Relaxed crystal structures

Pt2ScInTe5 (I4/mcm), relaxed in r2SCAN+rVV10:
{"group": "I4/mcm", "cell": {"a": 7.728, "c": 15.467}, "sites": [["Pt", "8h", 0.2476, 0.7476, 0], ["Sc", "4a", 0, 0, 0.25], ["In", "4d", 0, 0.5, 0], ["Te", "4c", 0, 0, 0], ["Te", "16l", 0.185, 0.685, 0.1649]]}

Pt2ScInTe5 (P3m1), relaxed in r2SCAN+rVV10:
{"group": "P3m1", "cell": {"a": 4.013, "c": 17.476}, "sites": [["Te", "1b", "1/3", "2/3", 0], ["Pt", "1a", 0, 0, 0.0758], ["In", "1c", "2/3", "1/3", 0.1566], ["Te", "1c", "2/3", "1/3", 0.3193], ["Sc", "1b", "1/3", "2/3", 0.4188], ["Te", "1a", 0, 0, 0.5156], ["Te", "1b", "1/3", "2/3", 0.6943], ["Pt", "1a", 0, 0, 0.7734], ["Te", "1c", "2/3", "1/3", 0.8523]]}

Pt2ScInTe5 (P-1), relaxed in r2SCAN+rVV10:
{"group": "P-1", "cell": {"a": 7.984, "b": 10.505, "c": 7.212, "alpha": 123.36, "beta": 107.43, "gamma": 80.04}, "sites": [["Pt", "1a", 0, 0, 0], ["Pt", "1d", 0.5, 0, 0], ["Pt", "2i", 0.182, 0.3487, 0.0123], ["Sc", "2i", 0.6481, 0.3348, 0.0118], ["In", "2i", 0.274, 0.2094, 0.2597], ["Te", "2i", 0.7821, 0.1826, 0.2608], ["Te", "2i", 0.9565, 0.5272, 0.2586], ["Te", "2i", 0.4481, 0.5656, 0.3046], ["Te", "2i", 0.0789, 0.8538, 0.2248], ["Te", "2i", 0.6228, 0.8789, 0.263]]}

Pt2ScInTe5 (Pm), no spin, relaxed in r2SCAN+rVV10:
{"group": "Pm", "cell": {"a": 6.929, "b": 4.051, "c": 17.438, "beta": 82.41}, "sites": [["Te", "1a", 0.3333, 0, 0], ["Te", "1b", 0.8331, 0.5, -0.0109], ["Pt", "1a", -0.0309, 0, 0.0666], ["Pt", "1b", 0.4786, 0.5, 0.0749], ["In", "1a", 0.6154, 0, 0.153], ["In", "1b", 0.1079, 0.5, 0.1478], ["Te", "1a", 0.57, 0, 0.3187], ["Te", "1b", 0.0468, 0.5, 0.3165], ["Sc", "1a", 0.2011, 0, 0.4116], ["Pt", "1b", 0.6896, 0.5, 0.4036], ["Te", "1a", 0.8034, 0, 0.4901], ["Te", "1b", 0.3445, 0.5, 0.506], ["Te", "1a", 0.4551, 0, 0.671], ["Te", "1b", 0.9211, 0.5, 0.6485], ["Sc", "1a", 0.0518, 0, 0.746], ["Pt", "1b", 0.5784, 0.5, 0.7534], ["Te", "1a", 0.6855, 0, 0.8432], ["Te", "1b", 0.2194, 0.5, 0.8389]]}

Pt2ScInTe5 (P3m1), relaxed in r2SCAN+rVV10:
{"group": "P3m1", "cell": {"a": 4.069, "c": 33.065}, "sites": [["Te", "1a", 0, 0, 0], ["Sc", "1b", "1/3", "2/3", 0.0489], ["Te", "1c", "2/3", "1/3", 0.1037], ["In", "1a", 0, 0, 0.1675], ["Te", "1b", "1/3", "2/3", 0.2443], ["Sc", "1c", "2/3", "1/3", 0.2942], ["Te", "1a", 0, 0, 0.3488], ["In", "1b", "1/3", "2/3", 0.4125], ["Te", "1c", "2/3", "1/3", 0.4793], ["Pt", "1a", 0, 0, 0.5203], ["Te", "1b", "1/3", "2/3", 0.5624], ["Te", "1c", "2/3", "1/3", 0.6383], ["Pt", "1a", 0, 0, 0.6743], ["Pt", "1b", "1/3", "2/3", 0.7174], ["Te", "1c", "2/3", "1/3", 0.7531], ["Te", "1a", 0, 0, 0.8331], ["Pt", "1b", "1/3", "2/3", 0.8736], ["Te", "1c", "2/3", "1/3", 0.9141]]}

Pt2ScInTe5 (P-3m1), relaxed in r2SCAN+rVV10:
{"group": "P-3m1", "cell": {"a": 8.027, "c": 16.816}, "sites": [["Sc", "1a", 0, 0, 0], ["Sc", "3e", 0.5, 0, 0], ["Te", "2d", "1/3", "2/3", 0.1034], ["Te", "6i", 0.8325, 0.1675, 0.1027], ["In", "2d", "2/3", "1/3", 0.2355], ["Te", "6i", 0.1683, 0.8317, 0.2649], ["Pt", "2c", 0, 0, 0.3465], ["Pt", "6i", 0.501, 0.499, 0.3417], ["Te", "6i", 0.8274, 0.1726, 0.4224], ["In", "2d", "1/3", "2/3", 0.4314]]}

Pt2ScInTe5 (C2/m), no spin, relaxed in r2SCAN+rVV10:
{"group": "C2/m", "cell": {"a": 14.006, "b": 7.953, "c": 16.856, "beta": 87.87}, "sites": [["Sc", "2a", 0, 0, 0], ["Sc", "2b", 0, 0.5, 0], ["Sc", "4e", 0.25, 0.25, 0], ["Te", "4i", 0.3295, 0, 0.1033], ["Te", "4i", 0.8271, 0, 0.105], ["Te", "8j", 0.581, 0.2476, 0.1017], ["In", "4i", 0.6777, 0, 0.2577], ["Te", "4i", 0.1692, 0, 0.25], ["Te", "8j", 0.9179, 0.2548, 0.2639], ["Pt", "4i", -0.0002, 0, 0.3391], ["Pt", "4i", 0.5009, 0, 0.3429], ["Pt", "8j", 0.7506, 0.268, 0.3395], ["Te", "4i", 0.3204, 0, 0.438], ["In", "4i", 0.8253, 0, 0.4234], ["Te", "8j", 0.5834, 0.254, 0.4189]]}

Pt2ScInTe5 (P-3m1), relaxed in r2SCAN+rVV10:
{"group": "P-3m1", "cell": {"a": 7.993, "c": 34.272}, "sites": [["Te", "2d", "2/3", "1/3", 0.0464], ["Te", "6i", 0.166, 0.834, 0.0467], ["Sc", "2c", 0, 0, 0.0966], ["Sc", "6i", 0.4998, 0.5002, 0.096], ["Te", "2d", "1/3", "2/3", 0.1485], ["Te", "6i", 0.8317, 0.1683, 0.1482], ["In", "2d", "2/3", "1/3", 0.2111], ["Te", "6i", 0.1688, 0.8312, 0.2262], ["Pt", "2c", 0, 0, 0.2662], ["Pt", "6i", 0.5013, 0.4987, 0.2647], ["Te", "6i", 0.8287, 0.1713, 0.3043], ["In", "2d", "1/3", "2/3", 0.3083], ["In", "2d", "2/3", "1/3", 0.3742], ["Te", "6i", 0.1714, 0.8286, 0.3818], ["Pt", "2c", 0, 0, 0.421], ["Pt", "6i", 0.4999, 0.5001, 0.4214], ["Te", "6i", 0.8295, 0.1705, 0.4605], ["In", "2d", "1/3", "2/3", 0.4678]]}

Pt2ScInTe5 (R-3m), relaxed in r2SCAN+rVV10:
{"group": "R-3m", "cell": {"a": 7.971, "c": 52.266}, "sites": [["Sc", "3a", 0, 0, 0], ["Sc", "9e", 0.5, 0, 0], ["Te", "6c", 0, 0, 0.3666], ["Te", "18h", 0.8326, 0.1674, 0.0337], ["In", "6c", 0, 0, 0.7453], ["Te", "18h", 0.1665, 0.8335, 0.0905], ["Pt", "6c", 0, 0, 0.4509], ["Pt", "18h", 0.8321, 0.1679, 0.1157], ["Te", "18h", 0.5061, 0.4939, 0.1419], ["In", "6c", 0, 0, 0.1444]]}

Pt2ScInTe5 (C2/m), relaxed in r2SCAN+rVV10:
{"group": "C2/m", "cell": {"a": 13.874, "b": 8.015, "c": 18.28, "beta": 112.33}, "sites": [["Sc", "4i", 0.251, 0, 0.0014], ["Sc", "4g", 0, 0.2515, 0], ["Te", "4i", 0.6355, 0, 0.1021], ["Te", "4i", 0.1327, 0, 0.1038], ["Te", "8j", 0.885, 0.246, 0.1024], ["In", "4i", 0.0349, 0, 0.2354], ["Te", "4i", 0.5505, 0, 0.2657], ["Te", "8j", 0.2988, 0.2519, 0.2657], ["Pt", "4i", 0.4237, 0, 0.3475], ["Pt", "4i", 0.9224, 0, 0.3422], ["Pt", "8j", 0.1706, 0.2486, 0.3424], ["Te", "4i", 0.2888, 0, 0.423], ["Te", "8j", 0.0478, 0.2411, 0.4231], ["In", "4i", 0.7994, 0, 0.4313]]}

Pt2ScInTe5 (C2/m), no spin, relaxed in r2SCAN+rVV10:
{"group": "C2/m", "cell": {"a": 13.926, "b": 8.025, "c": 16.888, "beta": 89.86}, "sites": [["Sc", "4i", 0.2502, 0, 0.0019], ["Sc", "4g", 0, 0.2503, 0], ["Te", "4i", 0.5836, 0, 0.1013], ["Te", "4i", 0.081, 0, 0.1041], ["Te", "8j", 0.8334, 0.2454, 0.1023], ["In", "4i", 0.9155, 0, 0.2366], ["Te", "4i", 0.418, 0, 0.2639], ["Te", "8j", 0.1651, 0.2538, 0.2656], ["Pt", "4i", 0.2492, 0, 0.3439], ["Pt", "4i", 0.7484, 0, 0.3452], ["Pt", "8j", 0.9981, 0.2476, 0.3413], ["Te", "4i", 0.0791, 0, 0.4205], ["Te", "8j", 0.8348, 0.249, 0.4213], ["In", "4i", 0.5784, 0, 0.4323]]}
